Relaxed crystal structures

NaLi5Zn3S6 (P31m), relaxed in r2SCAN:
{"group": "P31m", "cell": {"a": 6.767, "c": 6.53}, "sites": [["Li", "3c", 0.3251, 0, 0], ["Na", "1a", 0, 0, 0.342], ["Li", "2b", "1/3", "2/3", 0.2766], ["Zn", "3c", 0.6625, 0, 0.7368], ["S", "3c", 0.3322, 0, 0.6161], ["S", "3c", 0.658, 0, 0.0971]]}

NaLi5Zn3Se3S3 (P31m), relaxed in r2SCAN:
{"group": "P31m", "cell": {"a": 6.938, "c": 6.676}, "sites": [["Li", "3c", 0.3267, 0, 0], ["Na", "1a", 0, 0, 0.3252], ["Li", "2b", "1/3", "2/3", 0.2644], ["Zn", "3c", 0.6647, 0, 0.7403], ["Se", "3c", 0.3338, 0, 0.6034], ["S", "3c", 0.6583, 0, 0.0908]]}

Li2ZnSeS (P3m1), relaxed in r2SCAN:
{"group": "P3m1", "cell": {"a": 3.982, "c": 6.497}, "sites": [["Li", "1a", 0, 0, 0], ["Li", "1b", "1/3", "2/3", 0.2793], ["Zn", "1c", "2/3", "1/3", 0.7332], ["Se", "1a", 0, 0, 0.5906], ["S", "1c", "2/3", "1/3", 0.0938]]}

NaLi7Zn4Se4S4 (P3m1), relaxed in r2SCAN:
{"group": "P3m1", "cell": {"a": 8.001, "c": 6.622}, "sites": [["Na", "1a", 0, 0, 0.3256], ["Li", "3d", 0.4978, 0.5022, 0.2724], ["Li", "1b", "1/3", "2/3", -0.0078], ["Li", "3d", 0.8348, 0.1652, 0.003], ["Zn", "1c", "2/3", "1/3", 0.7455], ["Zn", "3d", 0.168, 0.832, 0.7366], ["Se", "1b", "1/3", "2/3", 0.5908], ["Se", "3d", 0.8318, 0.1682, 0.603], ["S", "1c", "2/3", "1/3", 0.0985], ["S", "3d", 0.1699, 0.8301, 0.0898]]}

Li2ZnSeS (R3m), relaxed in r2SCAN:
{"group": "R3m", "cell": {"a": 4.008, "c": 20.483}, "sites": [["Se", "3a", 0, 0, 0], ["Li", "3a", 0, 0, 0.1259], ["Li", "3a", 0, 0, 0.8753], ["Zn", "3a", 0, 0, 0.3743], ["S", "3a", 0, 0, 0.4914]]}

LiMgZnPS (P3m1), relaxed in PBEsol:
{"group": "P3m1", "cell": {"a": 3.873, "c": 6.327}, "sites": [["Li", "1a", 0, 0, 0], ["Mg", "1b", "1/3", "2/3", 0.3609], ["Zn", "1c", "2/3", "1/3", 0.7292], ["P", "1a", 0, 0, 0.6081], ["S", "1c", "2/3", "1/3", 0.1278]]}

Zn(NH2)Cl (Pna21), relaxed in r2SCAN:
{"group": "Pna2_1", "cell": {"a": 6.31, "b": 7.108, "c": 5.916}, "sites": [["Zn", "4a", 0.0888, 0.1619, 0], ["N", "4a", 0.3857, 0.1452, 0.9028], ["Cl", "4a", 0.0928, 0.1217, 0.3954], ["H", "4a", 0.3818, 0.1544, 0.7309], ["H", "4a", 0.4417, 0.0134, 0.9347]]}

Zn(NH2)F (Pna21), relaxed in r2SCAN:
{"group": "Pna2_1", "cell": {"a": 6.526, "b": 6.106, "c": 4.943}, "sites": [["Zn", "4a", 0.0662, 0.1689, 0], ["N", "4a", 0.3517, 0.1282, 0.8919], ["F", "4a", 0.0568, 0.1261, 0.4], ["H", "4a", 0.3454, 0.1373, 0.6861], ["H", "4a", 0.3877, -0.0307, 0.9334]]}

Zn(NH2)F (I4mm), relaxed in r2SCAN:
{"group": "I4mm", "cell": {"a": 10.458, "c": 4.259}, "sites": [["Zn", "8c", 0.1663, 0.1663, 0], ["N", "8d", 0.2515, 0, 0.0094], ["H", "8d", 0.3047, 0, 0.2091], ["H", "8d", 0.314, 0, 0.8266], ["F", "8c", 0.195, 0.195, 0.5054]]}

Zn(NH2)Cl (I4mm), relaxed in r2SCAN:
{"group": "I4mm", "cell": {"a": 10.61, "c": 5.828}, "sites": [["Zn", "8c", 0.1628, 0.1628, 0], ["N", "8d", 0.2325, 0, 0.0959], ["H", "8d", 0.2336, 0, 0.2709], ["H", "8d", 0.3247, 0, 0.0488], ["Cl", "8c", 0.1815, 0.1815, 0.6009]]}

Zn4(NH2)4ClF3 (Cm), relaxed in r2SCAN:
{"group": "Cm", "cell": {"a": 5.177, "b": 14.169, "c": 7.796, "beta": 109.25}, "sites": [["Zn", "2a", 0.1635, 0, 0.327], ["Zn", "2a", 0.9033, 0, 0.666], ["Zn", "4b", 0.0815, 0.1705, -0.001], ["Cl", "2a", 0.6335, 0, 0.3501], ["F", "2a", 0.2385, 0, 0.5981], ["F", "4b", 0.452, 0.1939, -0.0077], ["N", "4b", 0.073, 0.1291, 0.2366], ["N", "4b", 0.8476, 0.1223, 0.7635], ["H", "4b", 0.1966, 0.1727, 0.3325], ["H", "4b", 0.8437, 0.172, 0.6686], ["H", "4b", 0.8785, 0.1428, 0.2337], ["H", "4b", 0.6543, 0.1218, 0.7705]]}

Zn8(NH2)8ClF7 (P1), relaxed in r2SCAN:
{"group": "P1", "cell": {"a": 9.665, "b": 7.585, "c": 7.612, "alpha": 84.55, "beta": 72, "gamma": 71.69}, "sites": [["Zn", "1a", -0.1093, 0, 0.3306], ["Zn", "1a", 0.4506, -0.0029, 0.3316], ["Zn", "1a", 0.1226, -0.0102, -0.3415], ["Zn", "1a", 0.5995, 0.003, -0.3274], ["Zn", "1a", -0.0487, 0.3293, 0.0005], ["Zn", "1a", 0.4431, 0.3396, 0.0015], ["Zn", "1a", 0.1129, -0.3386, 0.008], ["Zn", "1a", 0.6221, -0.3418, -0.0067], ["Cl", "1a", 0.1469, -0.0106, 0.3369], ["F", "1a", 0.6371, 0.0033, 0.3936], ["F", "1a", 0.3373, -0.0083, -0.3947], ["F", "1a", 0.8151, 0.0049, -0.3912], ["F", "1a", 0.1357, 0.3854, 0.0071], ["F", "1a", 0.6366, 0.3877, -0.0107], ["F", "1a", 0.3253, -0.3884, 0.0117], ["F", "1a", 0.8395, -0.3966, -0.0212], ["N", "1a", -0.1642, 0.2551, 0.2398], ["N", "1a", -0.0442, -0.2553, 0.2422], ["N", "1a", -0.0137, 0.2328, -0.2438], ["N", "1a", 0.1076, -0.2527, -0.2416], ["N", "1a", 0.3722, 0.2512, 0.2522], ["N", "1a", 0.5061, -0.2576, 0.2457], ["N", "1a", 0.4686, 0.2502, -0.2413], ["N", "1a", 0.5961, -0.2464, -0.2446], ["H", "1a", -0.1662, 0.3362, 0.3401], ["H", "1a", -0.0107, -0.3376, 0.3443], ["H", "1a", 0.016, 0.3296, -0.3371], ["H", "1a", 0.1881, -0.3509, -0.3317], ["H", "1a", 0.3815, 0.3377, 0.3393], ["H", "1a", 0.5581, -0.3428, 0.3332], ["H", "1a", 0.5032, 0.3428, -0.3367], ["H", "1a", 0.6757, -0.3367, -0.3432], ["H", "1a", -0.2727, 0.29, 0.2318], ["H", "1a", -0.1356, -0.2871, 0.23], ["H", "1a", -0.1184, 0.2344, -0.2486], ["H", "1a", 0.0055, -0.2595, -0.2478], ["H", "1a", 0.2586, 0.2731, 0.2755], ["H", "1a", 0.4045, -0.2823, 0.2669], ["H", "1a", 0.362, 0.2577, -0.2433], ["H", "1a", 0.493, -0.2546, -0.245]]}

Zn12(NH2)12ClF11 (Cm), relaxed in r2SCAN:
{"group": "Cm", "cell": {"a": 14.271, "b": 14.479, "c": 7.634, "beta": 108.63}, "sites": [["Zn", "2a", 0.016, 0, 0.3315], ["Zn", "2a", 0.3994, 0, 0.3351], ["Zn", "2a", 0.7192, 0, 0.3379], ["Zn", "2a", -0.0629, 0, -0.3236], ["Zn", "2a", 0.2799, 0, -0.3466], ["Zn", "2a", 0.6164, 0, -0.3286], ["Zn", "4b", 0.0032, 0.168, 0.009], ["Zn", "4b", 0.3383, 0.1662, -0.0037], ["Zn", "4b", 0.6669, 0.1708, 0.0015], ["Cl", "2a", 0.1907, 0, 0.3332], ["F", "2a", 0.5464, 0, 0.395], ["F", "2a", 0.8678, 0, 0.3954], ["F", "2a", 0.0623, 0, -0.3908], ["F", "2a", 0.4096, 0, -0.3921], ["F", "2a", 0.7436, 0, -0.3853], ["F", "4b", 0.1395, 0.1931, 0.0107], ["F", "4b", 0.4746, 0.1942, -0.0068], ["F", "4b", 0.8025, 0.1984, -0.006], ["N", "4b", -0.0073, 0.1279, 0.2463], ["N", "4b", 0.3615, 0.126, 0.2504], ["N", "4b", 0.6785, 0.1245, 0.2483], ["N", "4b", -0.0727, 0.1246, -0.2384], ["N", "4b", 0.2597, 0.1199, -0.2449], ["N", "4b", 0.5968, 0.1236, -0.2452], ["H", "4b", 0.0398, 0.1661, 0.3488], ["H", "4b", 0.412, 0.1697, 0.3338], ["H", "4b", 0.722, 0.1695, 0.3416], ["H", "4b", -0.0596, 0.169, -0.3311], ["H", "4b", 0.2608, 0.1689, -0.3396], ["H", "4b", 0.6076, 0.1691, -0.3383], ["H", "4b", -0.0771, 0.1465, 0.24], ["H", "4b", 0.2965, 0.1374, 0.2754], ["H", "4b", 0.6092, 0.1319, 0.2576], ["H", "4b", -0.1446, 0.1343, -0.2461], ["H", "4b", 0.1885, 0.1182, -0.2438], ["H", "4b", 0.5236, 0.1272, -0.2585]]}

Zn8(NH2)8ClF7 (P1), relaxed in r2SCAN:
{"group": "P1", "cell": {"a": 11.005, "b": 6.244, "c": 6.123, "alpha": 90.13, "beta": 91.7, "gamma": 88.46}, "sites": [["Zn", "1a", 0.092, 0.0747, 0.081], ["Zn", "1a", 0.5883, 0.054, 0.0765], ["Zn", "1a", 0.1672, 0.9119, 0.5853], ["Zn", "1a", 0.6556, 0.8914, 0.5809], ["Zn", "1a", 0.4091, 0.5558, 0.4229], ["Zn", "1a", 0.8844, 0.5386, 0.4416], ["Zn", "1a", 0.3401, 0.3923, 0.9187], ["Zn", "1a", 0.83, 0.3864, 0.9415], ["N", "1a", 0.0777, 0.8626, 0.8477], ["N", "1a", 0.572, 0.8378, 0.85], ["N", "1a", 0.1856, 0.1165, 0.3523], ["N", "1a", 0.6734, 0.1054, 0.3544], ["N", "1a", 0.422, 0.3337, 0.6448], ["N", "1a", 0.9092, 0.3237, 0.6686], ["N", "1a", 0.3434, 0.6246, 0.1325], ["N", "1a", 0.8034, 0.6042, 0.1623], ["H", "1a", 0.0007, 0.3151, 0.7011], ["H", "1a", 0.5118, 0.3162, 0.69], ["H", "1a", 0.2557, 0.6745, 0.1523], ["H", "1a", 0.7129, 0.6226, 0.1906], ["H", "1a", 0.4826, 0.8294, 0.8011], ["H", "1a", 0.9882, 0.8537, 0.8001], ["H", "1a", 0.2742, 0.1135, 0.3072], ["H", "1a", 0.7634, 0.1132, 0.3202], ["H", "1a", 0.1002, 0.7121, 0.9019], ["H", "1a", 0.5971, 0.6867, 0.8983], ["H", "1a", 0.1675, 0.2699, 0.4005], ["H", "1a", 0.6485, 0.2553, 0.4051], ["H", "1a", 0.3971, 0.1878, 0.5874], ["H", "1a", 0.8861, 0.1741, 0.6193], ["H", "1a", 0.3864, 0.7555, 0.0781], ["H", "1a", 0.8322, 0.7497, 0.1139], ["Cl", "1a", 0.0848, 0.6234, 0.3596], ["F", "1a", 0.5822, 0.6466, 0.4024], ["F", "1a", 0.1677, 0.3067, 0.8903], ["F", "1a", 0.6597, 0.2872, 0.89], ["F", "1a", 0.4169, 0.1544, 0.1119], ["F", "1a", 0.9186, 0.1606, 0.1346], ["F", "1a", 0.3378, 0.7963, 0.6158], ["F", "1a", 0.8274, 0.7873, 0.6325]]}

Zn8(NH2)8ClF7 (P1), relaxed in r2SCAN:
{"group": "P1", "cell": {"a": 10.002, "b": 7.469, "c": 7.521, "alpha": 85.41, "beta": 69.22, "gamma": 70.22}, "sites": [["Zn", "1a", -0.0668, 0, 0.3384], ["Zn", "1a", 0.4397, 0.0035, 0.3211], ["Zn", "1a", 0.1168, -0.0164, -0.3909], ["Zn", "1a", 0.5948, 0.0017, -0.3579], ["Zn", "1a", -0.0618, 0.3515, -0.0238], ["Zn", "1a", 0.4268, 0.35, -0.0137], ["Zn", "1a", 0.1026, -0.3285, -0.0341], ["Zn", "1a", 0.6114, -0.3403, -0.0423], ["Cl", "1a", -0.1935, 0.3241, 0.2926], ["F", "1a", 0.6235, 0.0007, 0.366], ["F", "1a", 0.3127, 0.009, -0.4034], ["F", "1a", 0.8058, -0.016, -0.3963], ["F", "1a", 0.1165, 0.3907, -0.0095], ["F", "1a", 0.6196, 0.3901, -0.0447], ["F", "1a", 0.2939, -0.3717, 0.014], ["F", "1a", 0.8267, -0.3864, -0.072], ["N", "1a", 0.1285, 0.0097, 0.3349], ["N", "1a", -0.0635, -0.2106, 0.197], ["N", "1a", -0.0488, 0.2025, -0.2325], ["N", "1a", 0.1211, -0.2745, -0.298], ["N", "1a", 0.3759, 0.2683, 0.2483], ["N", "1a", 0.4996, -0.2572, 0.2259], ["N", "1a", 0.4564, 0.2574, -0.2624], ["N", "1a", 0.5785, -0.2464, -0.2761], ["H", "1a", 0.1393, 0.1336, 0.2757], ["H", "1a", -0.0717, -0.3168, 0.2898], ["H", "1a", -0.0733, 0.3048, -0.3253], ["H", "1a", 0.2119, -0.3772, -0.3856], ["H", "1a", 0.433, 0.3253, 0.3034], ["H", "1a", 0.5679, -0.3395, 0.2958], ["H", "1a", 0.4939, 0.3481, -0.3598], ["H", "1a", 0.6509, -0.3455, -0.3826], ["H", "1a", 0.2094, -0.095, 0.2389], ["H", "1a", -0.1641, -0.1688, 0.1749], ["H", "1a", -0.1444, 0.1653, -0.1857], ["H", "1a", 0.0279, -0.2939, -0.3084], ["H", "1a", 0.2641, 0.3346, 0.3217], ["H", "1a", 0.4088, -0.3029, 0.2651], ["H", "1a", 0.3543, 0.2632, -0.2665], ["H", "1a", 0.4725, -0.2404, -0.2641]]}
